Relaxed structures: Si0.59375Ge0.40625/Si0.875Ge0.125 on Ge(001)

Each layer is strained to the substrate's lattice, and an alloy is one quasirandom cell.

A superlattice of the two layers (Ge23Si73), relaxed in r2SCAN:
96
Lattice="7.9903 0 0 0 7.9903 0 0 0 32.1525" pbc="T T T"
Ge 7.988 0.002 0.691
Ge 0 3.994 0.682
Si 3.995 4.027 0.704
Ge 3.997 7.958 0.723
Si 2.02 3.997 2.039
Si 5.97 4.023 2.03
Si 1.989 0 2.071
Si 6.001 7.965 2.073
Si 2.003 2.006 3.373
Ge 5.986 2.013 3.396
Si 1.975 5.985 3.358
Si 6.015 5.979 3.382
Si 0.037 2.031 4.718
Si 3.957 2.003 4.738
Si 0.013 5.957 4.698
Ge 3.982 5.988 4.726
Ge 0.016 7.983 6.037
Si 3.979 0.029 6.057
Si 0.041 4 6.057
Si 3.956 3.967 6.077
Ge 5.964 0.005 7.412
Si 1.996 3.993 7.435
Ge 5.996 3.988 7.38
Ge 2.027 0.001 7.466
Si 1.978 2.032 8.798
Ge 6.016 2.007 8.82
Si 2.032 5.956 8.79
Ge 5.956 5.981 8.81
Ge 0.036 5.986 10.145
Si 0.034 2.004 10.154
Ge 3.963 2.035 10.185
Si 3.958 5.955 10.178
Ge 0.021 0.027 11.536
Ge 0.015 3.968 11.548
Ge 3.975 7.959 11.544
Si 3.982 4.024 11.562
Si 1.995 0.003 12.931
Si 2.019 3.993 12.916
Si 5.972 4.017 12.871
Si 5.996 7.969 12.875
Si 2.007 2 14.247
Ge 5.982 1.998 14.224
Si 1.973 5.991 14.221
Si 6.019 5.993 14.197
Si 7.985 5.99 15.546
Si 0.02 2 15.571
Si 3.974 1.995 15.592
Ge 4.001 5.996 15.557
Si 3.994 0.02 16.916
Si 3.997 3.975 16.91
Si 7.988 4.003 16.878
Si 0 7.983 16.875
Si 6.002 0.001 18.214
Si 1.989 4.002 18.203
Si 6.001 3.994 18.215
Si 1.987 7.983 18.212
Si 1.965 2.003 19.505
Si 6.024 1.997 19.527
Si 1.996 5.987 19.536
Si 5.993 5.993 19.539
Si 0.01 2.001 20.859
Ge 3.983 2.001 20.851
Si 0.003 5.988 20.855
Si 3.992 5.989 20.864
Si 0.005 3.998 22.184
Si 3.991 4.015 22.21
Si 0.03 7.987 22.162
Si 3.965 7.969 22.188
Ge 6 0.019 23.501
Si 1.99 4.003 23.524
Si 6 3.978 23.504
Si 1.99 7.982 23.522
Si 1.972 1.998 24.829
Si 6.018 2.023 24.851
Si 1.993 5.992 24.86
Ge 5.997 5.966 24.883
Si 0.005 2.001 26.183
Ge 3.99 2.003 26.184
Si 0.031 5.99 26.21
Si 3.964 5.989 26.21
Si 0.005 0.001 27.513
Si 0.011 3.995 27.515
Si 3.984 4.017 27.542
Si 3.99 7.97 27.532
Si 1.995 0 28.846
Si 6 4.003 28.831
Si 5.995 7.982 28.836
Si 1.99 3.996 28.852
Si 6.012 2 30.137
Si 1.978 1.998 30.157
Si 1.994 5.993 30.169
Si 5.995 5.99 30.168
Ge 4.001 2.021 31.499
Si 7.984 1.996 31.468
Si 0.002 5.995 31.476
Si 3.993 5.971 31.489
